Relaxed point defects in Co6Al19 (C2/m)

Each is one defect in a periodic cell, named by the atoms that it adds and removes. Nearby atoms may have rearranged, and its site needn't be the most stable one. Unless it was free, the lattice is the bulk crystal's, which may come from another functional.

One interstitial B atom (Al76BCo24), relaxed in r2SCAN with the lattice free:
101
Lattice="-7.5127 4.023 0.0104 3.884 -8.0709 -11.7457 -7.5126 -12.0687 -0.024" pbc="T T T"
Al -3.628 -10.087 -11.736
Al -3.628 -6.054 -11.723
Co -2.189 -16.118 -11.568
Co -5.05 -12.096 -11.559
Co 2.46 -8.067 -11.555
Al -7.379 -12.101 -11.453
Co -2.2 -8.07 -11.53
Al 0.124 -8.067 -11.42
Al -5.989 -17.866 -10.495
Al -5.991 -14.382 -10.491
Al -6.006 -9.791 -10.455
Al -6.01 -6.348 -10.455
Al -8.79 -14.343 -10.423
Al -1.274 -13.877 -10.422
Al -1.286 -10.319 -10.403
Al -1.276 -5.82 -10.401
Al -3.865 -16.125 -9.818
Al -3.899 -8.077 -9.753
Al -3.311 -12.092 -9.708
Al -3.292 -4.039 -9.697
Al -5.839 -12.068 -9.238
Al 1.699 -8.105 -9.231
Al -8.876 -12.093 -8.98
Al -1.407 -8.078 -8.988
Al -7.146 -16.145 -8.527
Co -7.34 -13.892 -8.509
Al -7.35 -8.059 -8.513
Co 0.177 -6.331 -8.477
Co -7.351 -10.281 -8.447
Co 0.175 -9.856 -8.448
Al -4.983 -14.267 -7.961
Al -4.96 -1.898 -7.924
Al -9.69 -14.33 -7.795
Al -2.257 -10.295 -7.785
Al -9.736 -9.866 -7.773
Al -5.025 -9.871 -7.829
Al -5.005 -6.278 -7.837
Al -2.209 -5.828 -7.798
Co -10.986 -12.097 -7.436
Co -3.421 -8.059 -7.423
Co -3.884 -12.145 -7.276
Co -3.849 -4.012 -7.248
Al -6.463 -12.153 -6.825
Al -6.378 -4.029 -6.781
B -5.292 -16.135 -6.643
Al -7.142 -14.754 -6.229
Al -1.433 -8.026 -6.159
Al 0.34 -5.486 -6.187
Al -9.024 -12.072 -6.111
Al -7.404 -9.664 -6.13
Al -7.418 -6.475 -6.136
Al -2.038 -4.073 -5.695
Al -11.312 -10.457 -5.615
Al -3.704 -9.58 -5.591
Al -9.664 -8.038 -5.602
Al -3.68 -6.48 -5.593
Al -3.757 -1.626 -5.578
Al -4.74 -12.027 -4.96
Al -4.654 -4.047 -4.901
Co -7.25 -12.041 -4.472
Co -7.218 -4.025 -4.459
Co -7.707 -8.054 -4.331
Co -0.235 -4.021 -4.266
Al -8.902 -10.277 -3.965
Al -1.351 -6.244 -3.994
Al -8.866 -5.813 -3.95
Al -1.369 -1.808 -3.998
Al -6.139 -14.289 -3.867
Al -6.107 -9.813 -3.885
Al -6.097 -6.276 -3.897
Al -6.118 -1.778 -3.828
Co -11.313 -9.832 -3.302
Co -11.294 -6.249 -3.3
Co -3.801 -5.843 -3.273
Al -3.735 -8.053 -3.184
Co -3.815 -2.2 -3.248
Al -3.765 0.015 -3.195
Al -9.749 -8.047 -2.784
Al -2.276 -4.021 -2.829
Al -12.843 -8.038 -2.535
Al -5.329 -4.027 -2.521
Al -7.843 -12.085 -2.058
Al -7.247 -8.043 -1.993
Al -7.838 -4.014 -2.036
Al -7.286 0.006 -1.945
Al -9.855 -10.286 -1.354
Al -5.131 -9.778 -1.299
Al -5.136 -6.319 -1.29
Al -9.84 -5.813 -1.346
Al -9.839 -2.218 -1.336
Al -2.329 -1.797 -1.341
Al -5.145 -1.722 -1.263
Al -5.147 1.728 -1.269
Al -11.263 -8.054 -0.336
Al -3.752 -4.017 -0.336
Co -8.941 -8.051 -0.23
Co -13.595 -8.046 -0.198
Co -6.085 -4.027 -0.176
Co -8.946 0.002 -0.16
Al -7.503 -10.065 -0.031
Al -7.503 -6.03 -0.018

One interstitial C atom (Al76CCo24), relaxed in r2SCAN with the lattice free:
101
Lattice="-7.5226 3.9939 0.0445 3.8986 -8.0945 -11.7936 -7.5658 -12.0622 -0.061" pbc="T T T"
Co -2.204 -16.16 -11.695
Al -3.638 -6.103 -11.732
Co -5.075 -12.136 -11.645
Co -2.209 -8.1 -11.556
Co 2.47 -8.1 -11.604
Al -7.408 -12.166 -11.516
Al 0.133 -8.093 -11.466
Al -6.006 -17.892 -10.554
Al -6.017 -14.463 -10.574
Al -8.836 -14.389 -10.475
Al -1.302 -13.946 -10.522
Al 1.483 -10.385 -10.536
Al -1.324 -10.332 -10.487
Al -6.02 -9.873 -10.509
Al -1.254 -5.876 -10.464
Al -3.847 -16.177 -9.891
Al -3.323 -12.136 -9.798
Al -3.921 -8.16 -9.798
Al -3.277 -4.076 -9.733
Al -5.841 -12.165 -9.294
Al 1.741 -8.131 -9.269
Al -8.855 -12.178 -8.97
Al -1.418 -8.108 -9.043
Al -7.377 -16.222 -8.677
Co -7.328 -14.013 -8.576
Al -7.42 -8.121 -8.636
Co -7.354 -10.337 -8.519
Co 0.138 -9.89 -8.529
Co 0.195 -6.372 -8.491
Al -5.009 -14.412 -8.007
Al -2.297 -10.335 -7.868
Al -9.746 -9.922 -7.884
Al -5.056 -9.929 -7.877
Al -5.059 -6.382 -7.917
Al -4.929 -1.945 -7.866
Al -9.819 -14.367 -7.794
Al -2.231 -5.894 -7.838
Co -10.928 -12.136 -7.516
Co -3.45 -8.105 -7.472
Co -3.902 -4.19 -7.352
Co -3.913 -12.194 -7.348
Al -6.527 -12.212 -6.906
Al -6.405 -4.173 -6.811
Al -7.428 -14.71 -6.302
Al -7.455 -9.706 -6.208
Al -1.473 -8.082 -6.22
Al -7.439 -6.616 -6.227
Al 0.178 -5.669 -6.183
Al -9.114 -12.103 -6.096
Al -11.157 -10.356 -5.703
Al -3.79 -6.428 -5.674
Al -2.178 -4.122 -5.704
Al -3.728 -9.597 -5.645
Al -9.693 -8.05 -5.631
Al -4.363 -0.903 -5.477
C 1.306 -4.109 -5.297
Al -4.786 -12.04 -5.044
Al -4.677 -3.758 -5.008
Co -7.288 -12.154 -4.551
Co -7.265 -3.925 -4.498
Co -7.717 -8.074 -4.374
Co -0.341 -4.032 -4.268
Al -6.079 -14.441 -4.04
Al -8.887 -10.271 -4.005
Al -6.13 -9.834 -3.971
Al -1.459 -6.258 -4.018
Al -6.124 -6.209 -3.999
Al -8.872 -5.822 -3.994
Al -1.394 -1.838 -3.962
Al -6.232 -1.737 -3.752
Co -11.352 -9.792 -3.329
Al -3.807 -8.066 -3.258
Co -11.339 -6.303 -3.328
Co -3.834 -5.855 -3.338
Co -3.868 -2.12 -3.296
Al -3.48 0.062 -3.093
Al -2.393 -4.009 -2.864
Al -9.747 -8.051 -2.816
Al -12.95 -8.088 -2.591
Al -5.314 -4.01 -2.584
Al -7.923 -12.115 -2.103
Al -7.843 -4.046 -2.065
Al -7.256 -8.034 -2.045
Al -7.386 0.033 -1.909
Al -9.881 -10.264 -1.365
Al -5.161 -9.81 -1.353
Al -5.178 -6.305 -1.352
Al -9.871 -5.829 -1.38
Al -9.906 -2.249 -1.339
Al -2.351 -1.823 -1.338
Al -5.173 -1.679 -1.301
Al -5.174 1.675 -1.302
Al -11.314 -8.082 -0.414
Co -8.975 -8.074 -0.268
Al -3.8 -4.022 -0.314
Co -13.653 -8.093 -0.241
Co -6.121 -4.029 -0.233
Al -7.538 -10.079 -0.07
Co -9.002 -0.026 -0.144
Al -7.54 -6.048 -0.038
Al -7.552 -2.031 -0.019
